Relaxed structures from a DFT study of these cases:
- Al on Zn's site with added H near the interface of amorphous HfO2 on amorphous InGaZn4O7
- Al on Zn's site near the interface of amorphous HfO2 on amorphous InGaZn4O7

They can include metastable forms and reference structures, such as a clean host or a free molecule. Learned potentials proposed many of the starting structures, and made any amorphous part.

A periodic cell (AlGa11Hf40In11O157Zn43, charge +1), relaxed in r2SCAN:
263
Lattice="11 0 0 0 11 0 0 0 26.5684" pbc="T T T"
O 4.384 8.601 0.138
O 10.947 7.104 0.545
O 2.949 6.462 0.658
In 1.498 2.497 0.85
O 6.763 8.957 0.937
O 9.722 9.483 0.877
Zn 7.332 7.098 1.111
Zn 0.162 10.774 1.053
O 6.178 5.528 1.314
Zn 5.912 1.783 1.433
O 1.283 4.46 1.47
Zn 2.865 8.353 1.463
O 1.869 9.955 1.479
O 5.176 10.971 1.516
In 7.99 10.5 1.577
O 10.883 1.56 2.019
Zn 4.436 6.017 1.967
Zn 3.335 0.047 2.15
Zn 10.188 7.919 2.175
O 7.822 1.438 2.271
O 2.645 1.845 2.48
Zn 5.528 9.154 2.534
O 5.446 3.196 2.634
O 8.923 4.122 2.646
Ga 9.317 2.356 2.741
Zn 6.947 4.356 2.688
O 8.437 7.242 2.77
O 4.241 7.79 2.884
Zn 1.494 5.176 3.205
O 3.474 5.397 3.592
O 0.135 6.519 3.642
O 7.058 9.966 3.598
Zn 0.992 1.829 3.721
In 3.752 3.197 3.745
O 10.255 9.174 3.92
O 4.023 10.565 4.002
In 9.08 5.691 4.099
Zn 5.801 0.226 4.441
O 1.732 3.515 4.424
Zn 8.202 8.636 4.377
O 9.95 1.872 4.488
O 7.133 4.861 4.618
Ga 3.609 7.024 4.614
O 2.198 8.371 4.554
Zn 10.121 10.941 4.701
Ga 0.419 7.964 4.771
O 1.3 0.301 5.11
O 5.019 2.043 5.084
Ga 2.762 10.03 5.159
Zn 6.38 3.348 5.457
O 8.306 7.199 5.645
O 5.061 7.363 5.717
O 10.079 4.954 5.848
Zn 1.07 4.671 5.883
Zn 9.553 3.06 6.072
Zn 6.56 6.138 6.061
O 2.393 6.115 6.152
O 8.974 10.471 6.182
O 6.028 10.852 6.449
O 0.125 7.949 6.589
Ga 1.212 1.323 6.667
Zn 4.701 1.324 6.838
O 7.769 2.434 6.764
Zn 5.352 8.956 6.795
O 0.434 2.947 6.873
O 5.382 4.474 6.856
O 3.323 9.512 6.88
Ga 7.712 0.523 6.975
In 9.504 6.578 7.29
Zn 3.74 5.325 7.358
Zn 10.235 9.58 7.396
O 2.871 1.134 7.492
Zn 2.016 7.636 7.553
O 0.263 0.238 7.818
O 7.684 5.53 7.919
In 6.585 3.687 8.427
O 6.322 8.366 8.397
Ga 2.711 10.426 8.481
O 5.226 2.016 8.627
Zn 0.643 3.886 8.615
O 2.58 4.159 8.64
O 10.721 5.58 8.705
O 3.493 6.814 8.747
O 7.732 0.29 8.799
O 9.42 8.407 8.773
O 1.541 9.048 8.895
Zn 3.293 2.395 9.183
Ga 0.374 0.93 9.527
In 6.849 6.548 9.529
Zn 5.772 0.439 9.577
Zn 4.569 8.211 9.615
O 4.235 10.173 9.637
O 10.819 2.614 9.822
In 7.739 9.362 9.845
O 2.184 0.755 10.009
O 5.468 5.037 9.963
In 3.335 5.321 10.321
In 10.97 8.957 10.318
O 7.344 3.165 10.446
Ga 10.324 5.863 10.44
Zn 8.201 1.395 10.479
O 10.223 10.918 10.475
O 8.499 6.131 10.857
O 6.259 8.043 10.91
O 3.693 3.186 10.954
O 6.898 0.013 11.13
O 0.537 7.101 11.052
Zn 5.58 3.573 11.367
O 3.707 7.485 11.521
O 9.011 8.896 11.528
Zn 8.423 4.304 11.649
In 3.268 10.593 11.569
O 10.45 4.532 11.732
Zn 10.734 2.606 11.772
O 1.618 9.369 11.922
Al 1.989 7.519 12.052
O 2.27 5.466 12.183
O 9.054 1.632 12.316
Zn 2.67 2.448 12.339
Zn 9.424 10.666 12.267
Zn 8.309 7.394 12.508
Ga 5.223 7.982 12.528
O 4.811 9.765 12.734
O 0.957 1.742 12.983
Zn 6.429 10.862 12.989
O 3.838 1.047 13.084
O 5.122 4.075 13.214
Zn 0.404 5.521 13.172
O 6.559 7.025 13.406
O 8.182 4.151 13.565
Zn 3.392 4.993 13.709
O 1.432 7.31 13.72
O 6.562 1.682 13.829
O 9.627 6.656 13.837
Zn 1.022 10.851 13.793
Ga 8.293 2.329 13.916
O 10.211 10.018 13.905
Zn 6.481 5.111 14.001
O 2.847 3.148 14.276
Zn 10.734 8.18 14.34
O 7.183 9.602 14.302
Hf 4.779 2.27 14.611
O 10.889 4.285 14.66
O 4.51 8.107 14.691
Zn 4.172 10.204 14.651
O 2.258 9.788 14.891
Hf 1.048 2.679 15.008
O 9.381 1.583 15.204
Hf 9.25 5.293 15.375
Hf 2.584 7.726 15.423
Hf 8.755 10.325 15.409
O 2.993 5.738 15.47
Hf 6.515 7.861 15.522
O 0.978 0.849 15.637
O 7.257 5.914 15.62
O 4.742 0.673 15.903
O 5.018 3.743 16.013
O 0.646 7.943 16.131
O 8.497 8.331 16.098
O 8.178 3.767 16.216
O 7.53 0.502 16.513
O 10.264 9.995 16.655
O 1.82 3.292 16.775
Hf 1.339 10.286 16.911
O 5.365 6.58 17.008
O 5.857 9.137 16.964
O 9.815 6.028 17.136
Hf 8.734 2.088 17.241
Hf 3.34 4.638 17.17
O 2.915 8.791 17.176
Hf 6.579 4.717 17.383
Hf 10.138 8.024 17.502
Hf 5.835 0.106 17.645
O 10.241 3.519 18.049
O 1.965 0.712 18.107
Hf 4.473 7.925 18.194
O 10.157 1.032 18.299
O 7.223 2.868 18.321
O 2.972 6.261 18.343
Hf 0.892 2.306 18.525
O 4.874 4.274 18.495
O 7.665 5.786 18.715
O 0.379 9.374 18.654
O 8.752 8.663 18.91
O 4.739 9.896 18.945
O 7.48 0.294 18.978
O 5.071 1.497 19.177
O 2.304 3.829 19.171
Hf 9.551 5.114 19.19
O 0.25 6.829 19.288
Hf 9.341 10.606 19.573
O 5.628 7.434 19.834
Hf 4.172 3.238 20.094
Hf 1.81 5.68 20.105
Hf 7.192 1.992 20.315
Hf 7.652 7.715 20.316
O 8.64 3.631 20.366
Hf 1.071 8.794 20.414
O 0.617 2.008 20.517
Hf 4.345 10.977 20.544
O 2.387 10.327 20.576
O 10.93 4.673 20.736
O 2.726 7.566 20.654
O 8.963 1.123 20.838
O 8.951 6.399 20.932
O 5.883 3.418 21.1
O 10.858 10.354 21.053
O 3.325 1.681 21.17
O 3.537 4.97 21.197
O 8.335 9.52 21.273
O 6.146 0.524 21.417
Hf 9.991 2.743 21.578
Hf 4.678 7.381 21.682
Hf 1.574 0.738 21.856
O 4.693 9.45 21.881
O 10.938 7.972 22.056
O 6.693 7.997 22.172
O 1.385 5.919 22.319
Hf 10.187 5.901 22.485
O 5.737 5.881 22.627
O 7.844 2.539 22.655
Hf 6.566 10.051 22.727
O 1.7 3.208 22.938
Hf 9.884 9.867 22.861
O 10.823 1.147 22.952
Hf 6.525 4.066 22.976
O 1.593 9.711 22.998
Hf 2.916 4.641 23.147
O 10.279 3.944 23.205
O 8.258 5.486 23.445
O 3.563 7.288 23.369
Hf 1.53 7.693 23.461
O 8.271 10.888 23.544
O 4.606 3.472 23.626
O 2.379 0.968 23.78
O 8.831 8.262 23.778
Hf 7.095 7.08 24.103
O 5.715 0.591 24.221
Hf 0.514 2.46 24.505
O 10.943 6.718 24.469
O 6.043 8.89 24.508
Hf 7.744 1.497 24.657
O 10.761 9.683 24.752
Hf 4.061 1.873 24.859
Zn 9.12 4.14 24.905
O 2.439 5.671 24.85
O 7.166 3.566 24.968
Hf 1.835 10.42 25.005
O 9.529 2.088 25.115
O 5.588 6.103 25.25
O 2.134 8.403 25.28
Hf 3.897 7.149 25.477
O 2.386 2.914 25.57
Hf 9.843 8.094 25.647
O 10.966 4.105 25.732
O 3.656 0.02 25.776
O 8.175 7.006 25.912
O 0.816 0.878 26.048
Hf 5.548 10.169 26.078
O 7.285 0.361 26.301
Zn 5.899 4.391 26.267
O 5.099 2.595 26.392
Hf 1.085 5.628 26.409

A periodic cell (AlGa11Hf40In11O157Zn43, charge +1), relaxed in r2SCAN:
263
Lattice="11 0 0 0 11 0 0 0 26.5684" pbc="T T T"
O 4.388 8.611 0.129
O 10.946 7.118 0.553
O 2.947 6.475 0.652
In 1.483 2.519 0.838
O 6.769 8.973 0.919
O 9.716 9.499 0.88
Zn 0.152 10.792 1.049
Zn 7.335 7.114 1.114
O 6.173 5.552 1.316
Zn 5.904 1.797 1.43
Zn 2.857 8.37 1.438
O 1.287 4.479 1.471
O 1.861 9.97 1.476
O 5.169 10.983 1.521
In 7.987 10.518 1.583
O 10.866 1.58 2.021
Zn 4.424 6.027 1.961
Zn 3.325 0.063 2.147
Zn 10.168 7.935 2.176
O 7.809 1.451 2.303
O 2.633 1.867 2.47
Zn 5.532 9.156 2.508
O 5.42 3.235 2.602
O 8.908 4.14 2.673
Zn 6.933 4.375 2.692
Ga 9.307 2.375 2.759
O 8.425 7.264 2.787
O 4.234 7.812 2.868
Zn 1.475 5.187 3.212
O 3.455 5.428 3.605
O 7.043 9.969 3.582
Zn 0.992 1.851 3.709
In 3.739 3.222 3.732
O 0.118 6.521 3.655
O 10.256 9.191 3.913
O 3.993 10.595 4.007
In 9.056 5.717 4.12
Zn 5.788 0.248 4.391
O 1.722 3.534 4.438
Zn 8.199 8.681 4.421
O 9.964 1.902 4.507
O 7.101 4.897 4.622
Ga 3.623 7.061 4.59
O 2.195 8.371 4.578
Zn 10.131 10.966 4.685
Ga 0.408 7.975 4.764
O 5.022 2.078 5.05
O 1.28 0.321 5.098
Ga 2.742 10.049 5.167
Zn 6.361 3.383 5.462
O 8.281 7.215 5.674
O 5.047 7.402 5.71
Zn 1.058 4.697 5.905
O 10.059 4.978 5.875
Zn 9.569 3.08 6.094
Zn 6.534 6.173 6.073
O 8.893 10.456 6.09
O 2.38 6.104 6.246
O 6.002 10.863 6.399
Ga 1.194 1.366 6.647
O 0.098 7.97 6.576
O 7.771 2.452 6.738
Zn 4.673 1.324 6.784
Zn 5.349 8.996 6.767
Ga 7.679 0.536 6.938
O 0.463 3.009 6.936
O 5.385 4.54 6.886
O 3.29 9.524 6.891
In 9.485 6.587 7.319
Zn 10.172 9.602 7.303
O 2.856 1.167 7.442
Zn 3.736 5.339 7.444
Zn 2.009 7.682 7.531
O 0.145 0.292 7.732
O 7.674 5.541 7.998
In 6.626 3.673 8.403
O 6.328 8.357 8.368
O 5.25 2.058 8.514
Ga 2.674 10.477 8.483
Zn 0.662 3.935 8.704
O 9.367 8.437 8.706
O 7.712 0.301 8.753
O 10.763 5.663 8.756
O 3.524 6.901 8.776
O 2.62 4.175 8.903
O 1.507 9.076 8.879
Zn 3.33 2.385 9.212
Ga 0.267 0.976 9.448
Zn 4.603 8.354 9.517
Zn 5.756 0.577 9.623
In 6.768 6.495 9.606
O 4.217 10.273 9.607
O 10.701 2.649 9.813
In 7.663 9.377 9.801
O 2.056 0.775 9.88
O 5.372 4.955 10.084
In 10.864 8.986 10.182
Zn 8.279 1.385 10.43
O 7.394 3.16 10.406
In 3.327 5.556 10.418
O 10.139 10.938 10.411
Ga 10.343 5.958 10.491
O 8.495 6.157 10.875
O 6.093 8.024 10.883
O 4.075 2.148 11.049
O 6.922 0.027 11.102
O 0.615 7.223 11.063
Zn 5.59 3.383 11.357
In 3.362 0.003 11.537
O 8.963 8.891 11.464
Zn 8.463 4.303 11.621
O 10.506 4.602 11.731
O 3.542 7.355 11.706
Zn 10.764 2.645 11.772
O 1.679 9.698 11.983
Al 1.917 7.955 12.081
O 2.412 4.725 12.151
Zn 9.429 10.649 12.248
O 9.089 1.628 12.302
Zn 2.74 2.699 12.394
Zn 8.284 7.426 12.534
Ga 5.123 8.012 12.572
O 4.777 9.823 12.615
O 1.021 1.844 12.964
Zn 6.445 10.814 12.964
Zn 0.627 5.444 13.128
O 5.162 4.003 13.186
O 6.514 7.027 13.371
O 3.69 0.963 13.459
O 8.208 4.126 13.534
O 1.469 7.241 13.623
Zn 1.066 10.888 13.723
O 6.564 1.629 13.821
Zn 3.524 4.981 13.787
O 9.574 6.684 13.841
Ga 8.293 2.299 13.886
Zn 6.507 5.102 13.942
O 10.236 9.992 13.865
Zn 10.738 8.141 14.337
O 7.226 9.573 14.266
O 2.926 3.172 14.41
O 10.95 4.311 14.631
O 4.511 8.168 14.623
Zn 4.082 10.276 14.584
Hf 4.809 2.222 14.693
O 2.194 9.738 14.905
Hf 1.101 2.691 15.006
O 9.366 1.552 15.188
Hf 9.273 5.282 15.325
Hf 2.587 7.731 15.429
Hf 8.787 10.305 15.395
O 3.035 5.757 15.467
Hf 6.529 7.854 15.506
O 0.994 0.857 15.614
O 7.261 5.905 15.582
O 4.772 0.671 16.01
O 5.053 3.772 16.037
O 0.646 7.798 16.084
O 8.488 8.334 16.118
O 8.191 3.757 16.19
O 7.57 0.446 16.542
O 10.331 9.93 16.595
O 1.804 3.321 16.811
Hf 1.363 10.301 16.902
O 5.368 6.573 16.984
O 5.866 9.104 16.973
O 9.79 6.001 17.114
Hf 8.746 2.082 17.218
Hf 3.356 4.64 17.177
O 2.923 8.771 17.166
Hf 6.593 4.711 17.359
Hf 10.163 7.988 17.489
Hf 5.858 0.069 17.666
O 1.978 0.725 18.102
O 10.227 3.495 18.063
Hf 4.489 7.914 18.189
O 10.167 0.992 18.268
O 7.237 2.857 18.305
O 2.981 6.257 18.347
Hf 0.893 2.31 18.526
O 4.887 4.277 18.504
O 0.44 9.326 18.621
O 7.666 5.797 18.715
O 8.793 8.656 18.915
O 7.479 0.279 19.011
O 4.734 9.882 18.957
O 5.092 1.496 19.2
O 2.31 3.825 19.195
Hf 9.551 5.115 19.181
O 0.227 6.776 19.253
Hf 9.335 10.61 19.578
O 5.632 7.421 19.832
Hf 4.182 3.239 20.098
Hf 1.803 5.672 20.11
Hf 7.193 1.997 20.311
Hf 7.661 7.707 20.302
O 8.633 3.637 20.373
Hf 1.088 8.812 20.411
O 0.612 2.008 20.515
O 2.394 10.337 20.587
Hf 4.357 10.98 20.553
O 10.925 4.668 20.745
O 2.716 7.562 20.661
O 8.968 1.132 20.836
O 8.953 6.396 20.935
O 10.86 10.355 21.04
O 5.89 3.422 21.108
O 3.332 1.683 21.177
O 3.543 4.977 21.207
O 8.336 9.521 21.277
O 6.154 0.529 21.433
Hf 9.989 2.753 21.579
Hf 4.685 7.372 21.68
Hf 1.577 0.753 21.858
O 4.707 9.443 21.878
O 10.946 7.967 22.047
O 6.703 7.986 22.164
O 1.386 5.912 22.324
Hf 10.187 5.903 22.487
O 5.739 5.881 22.641
O 7.852 2.542 22.667
Hf 6.586 10.041 22.717
O 1.697 3.195 22.921
Hf 9.898 9.868 22.861
O 10.822 1.146 22.954
Hf 6.527 4.066 22.981
O 1.572 9.716 23
Hf 2.911 4.629 23.148
O 10.284 3.945 23.215
O 3.569 7.305 23.369
O 8.263 5.487 23.451
Hf 1.536 7.693 23.455
O 4.606 3.471 23.624
O 8.281 10.886 23.551
O 2.383 0.966 23.782
O 8.842 8.26 23.775
Hf 7.101 7.081 24.103
O 5.719 0.596 24.233
Hf 0.509 2.467 24.5
O 10.95 6.725 24.477
O 6.056 8.896 24.504
Hf 7.749 1.501 24.654
O 2.442 5.679 24.844
O 10.756 9.698 24.763
Hf 4.062 1.874 24.86
Zn 9.119 4.144 24.912
O 7.165 3.57 24.976
Hf 1.83 10.426 25.008
O 9.531 2.095 25.122
O 5.592 6.111 25.254
O 2.131 8.408 25.278
Hf 3.903 7.156 25.47
O 2.382 2.926 25.555
Hf 9.844 8.103 25.649
O 10.969 4.112 25.742
O 3.655 0.024 25.78
O 8.178 7.012 25.915
O 0.816 0.89 26.05
Hf 5.553 10.18 26.069
O 7.28 0.387 26.315
Zn 5.897 4.4 26.273
O 5.088 2.608 26.392
Hf 1.084 5.646 26.403

A periodic cell (AlGa11Hf40In11O157Zn43, charge +1), relaxed in HSE06:
263
Lattice="11 0 0 0 11 0 0 0 26.5684" pbc="T T T"
O 4.39 8.608 0.119
O 10.945 7.109 0.543
O 2.945 6.477 0.642
In 1.478 2.51 0.843
O 6.773 8.964 0.91
O 9.717 9.492 0.88
Zn 0.163 10.784 1.047
Zn 7.336 7.097 1.099
O 6.163 5.54 1.312
Zn 5.904 1.785 1.418
Zn 2.856 8.373 1.413
O 1.292 4.471 1.459
O 1.861 9.966 1.507
O 5.157 10.974 1.506
In 7.986 10.505 1.559
O 10.875 1.582 2.019
Zn 4.416 6.034 1.955
Zn 3.32 0.069 2.169
Zn 10.17 7.917 2.174
O 7.83 1.427 2.276
O 2.63 1.875 2.472
Zn 5.535 9.161 2.489
O 5.417 3.211 2.604
O 8.898 4.121 2.687
Zn 6.919 4.369 2.695
Ga 9.309 2.361 2.75
O 8.432 7.233 2.783
O 4.231 7.82 2.859
Zn 1.482 5.177 3.201
O 3.461 5.433 3.611
O 7.045 9.957 3.573
Zn 0.993 1.853 3.718
In 3.741 3.217 3.728
O 0.117 6.504 3.669
O 10.255 9.171 3.928
O 3.984 10.59 4.026
In 9.053 5.693 4.124
Zn 5.78 0.22 4.415
O 1.734 3.536 4.434
Zn 8.199 8.639 4.38
O 9.964 1.891 4.494
O 7.095 4.886 4.62
Ga 3.639 7.078 4.566
O 2.191 8.356 4.608
Zn 10.123 10.954 4.693
Ga 0.403 7.953 4.776
O 1.282 0.32 5.113
O 5.007 2.09 5.061
Ga 2.733 10.04 5.181
Zn 6.356 3.383 5.491
O 8.277 7.193 5.673
O 5.041 7.41 5.703
Zn 1.05 4.678 5.909
O 10.046 4.962 5.877
Zn 9.57 3.06 6.091
Zn 6.521 6.17 6.053
O 8.902 10.486 6.115
O 2.357 6.076 6.288
O 6.003 10.865 6.412
O 0.075 7.95 6.581
Ga 1.197 1.348 6.669
Zn 4.667 1.327 6.791
O 7.768 2.449 6.755
Zn 5.335 8.99 6.796
O 0.46 2.987 6.942
O 5.396 4.552 6.911
O 3.288 9.532 6.903
Ga 7.672 0.54 6.958
In 9.472 6.565 7.32
Zn 10.156 9.588 7.304
O 2.855 1.156 7.462
Zn 3.728 5.329 7.468
Zn 1.991 7.649 7.552
O 0.174 0.26 7.754
O 7.68 5.533 8.041
In 6.624 3.678 8.419
O 6.316 8.349 8.4
O 5.258 2.061 8.521
Ga 2.665 10.46 8.5
Zn 0.654 3.924 8.717
O 9.35 8.424 8.707
O 7.705 0.285 8.767
O 10.745 5.654 8.768
O 3.519 6.885 8.808
O 2.615 4.162 8.936
O 1.506 9.053 8.895
Zn 3.332 2.371 9.226
Ga 0.278 0.95 9.464
Zn 5.744 0.56 9.618
In 6.764 6.486 9.629
Zn 4.593 8.34 9.556
O 4.208 10.262 9.623
O 10.716 2.62 9.821
In 7.651 9.366 9.81
O 2.062 0.753 9.896
O 5.367 4.956 10.101
In 10.844 8.959 10.16
Zn 8.253 1.381 10.442
O 7.385 3.16 10.411
In 3.328 5.545 10.435
O 10.161 10.904 10.419
Ga 10.33 5.956 10.499
O 8.488 6.148 10.891
O 6.087 7.998 10.904
O 6.915 0.011 11.101
O 4.074 2.128 11.061
O 0.592 7.232 11.079
Zn 5.577 3.377 11.366
O 8.945 8.875 11.452
Zn 8.465 4.298 11.629
In 3.363 10.991 11.552
O 10.505 4.596 11.728
O 3.53 7.349 11.719
Zn 10.759 2.635 11.777
O 1.699 9.699 12.014
Al 1.909 7.957 12.089
O 2.416 4.723 12.16
Zn 9.431 10.627 12.236
O 9.083 1.618 12.298
Zn 2.744 2.697 12.406
Zn 8.276 7.418 12.547
Ga 5.11 8.005 12.59
O 4.769 9.814 12.626
O 1.022 1.853 12.975
Zn 6.431 10.809 12.964
Zn 0.605 5.446 13.139
O 5.164 3.998 13.2
O 6.499 7.023 13.393
O 3.695 0.957 13.465
O 8.209 4.115 13.544
O 1.461 7.243 13.628
Zn 1.058 10.881 13.739
O 6.561 1.623 13.82
Zn 3.521 4.973 13.798
Ga 8.285 2.289 13.878
O 9.568 6.674 13.861
O 10.224 9.987 13.861
Zn 6.518 5.093 13.955
Zn 10.732 8.139 14.345
O 7.225 9.569 14.267
O 2.931 3.163 14.426
O 10.943 4.309 14.648
O 4.497 8.162 14.634
Zn 4.07 10.271 14.599
Hf 4.809 2.217 14.696
O 2.185 9.737 14.936
Hf 1.102 2.691 15.007
O 9.336 1.542 15.188
Hf 9.275 5.285 15.36
Hf 2.571 7.728 15.442
Hf 8.776 10.306 15.393
O 3.028 5.757 15.476
Hf 6.522 7.848 15.512
O 0.979 0.863 15.617
O 7.269 5.902 15.598
O 4.777 0.672 16.014
O 5.052 3.77 16.039
O 0.635 7.783 16.093
O 8.485 8.334 16.12
O 8.191 3.763 16.207
O 7.567 0.437 16.551
O 10.331 9.924 16.568
O 1.789 3.324 16.813
Hf 1.352 10.311 16.911
O 5.372 6.572 16.986
O 5.854 9.1 16.969
Hf 8.738 2.076 17.218
Hf 3.35 4.628 17.177
O 9.797 6.009 17.157
O 2.904 8.759 17.185
Hf 6.581 4.7 17.363
Hf 10.149 8.009 17.486
Hf 5.859 0.064 17.67
O 1.973 0.74 18.095
O 10.217 3.488 18.06
Hf 4.49 7.911 18.187
O 10.158 0.993 18.262
O 7.229 2.841 18.304
O 2.988 6.242 18.345
Hf 0.886 2.315 18.526
O 4.876 4.255 18.501
O 0.382 9.381 18.623
O 7.647 5.776 18.726
O 8.777 8.653 18.912
O 7.48 0.268 19.012
O 4.738 9.873 18.953
O 5.088 1.48 19.205
O 2.312 3.816 19.188
Hf 9.514 5.086 19.194
O 0.301 6.87 19.315
Hf 9.345 10.601 19.574
O 5.637 7.43 19.833
Hf 4.174 3.222 20.097
Hf 1.825 5.676 20.104
Hf 7.184 1.973 20.31
Hf 7.662 7.707 20.306
O 8.628 3.617 20.368
Hf 1.066 8.765 20.383
O 0.609 1.999 20.516
Hf 4.345 10.962 20.547
O 2.388 10.307 20.565
O 10.924 4.674 20.719
O 2.734 7.559 20.655
O 8.967 1.117 20.832
O 8.965 6.393 20.915
O 10.863 10.332 21.042
O 5.884 3.402 21.103
O 3.318 1.658 21.166
O 3.546 4.967 21.192
O 8.344 9.508 21.275
O 6.142 0.512 21.427
Hf 9.985 2.728 21.578
Hf 4.687 7.381 21.676
Hf 1.568 0.712 21.837
O 4.701 9.439 21.886
O 10.943 7.969 22.057
O 6.702 7.987 22.163
O 1.387 5.921 22.311
Hf 10.203 5.89 22.463
O 5.739 5.879 22.633
O 7.848 2.53 22.656
Hf 6.574 10.042 22.726
O 10.83 1.149 22.937
Hf 9.883 9.852 22.851
O 1.721 3.238 22.961
Hf 6.532 4.064 22.964
O 1.596 9.715 22.994
Hf 2.938 4.663 23.144
O 10.288 3.941 23.19
O 8.266 5.487 23.426
O 3.558 7.267 23.357
Hf 1.53 7.696 23.452
O 8.276 10.879 23.546
O 4.612 3.477 23.624
O 2.361 0.979 23.769
O 8.832 8.263 23.781
Hf 7.103 7.074 24.095
O 5.725 0.583 24.222
Hf 0.53 2.461 24.49
O 10.953 6.72 24.469
O 6.046 8.884 24.497
Hf 7.751 1.498 24.644
O 10.77 9.67 24.741
Hf 4.055 1.877 24.85
Zn 9.131 4.131 24.887
O 2.447 5.675 24.853
O 7.173 3.569 24.952
Hf 1.833 10.428 24.986
O 9.534 2.094 25.097
O 5.591 6.113 25.245
O 2.146 8.411 25.263
Hf 3.901 7.155 25.461
O 2.392 2.898 25.583
Hf 9.846 8.093 25.64
O 3.659 0.017 25.744
O 10.982 4.101 25.727
O 8.186 6.996 25.904
O 0.818 0.878 26.042
Hf 5.552 10.176 26.06
O 7.28 0.376 26.301
Zn 5.901 4.396 26.252
O 5.107 2.594 26.368
Hf 1.083 5.635 26.395
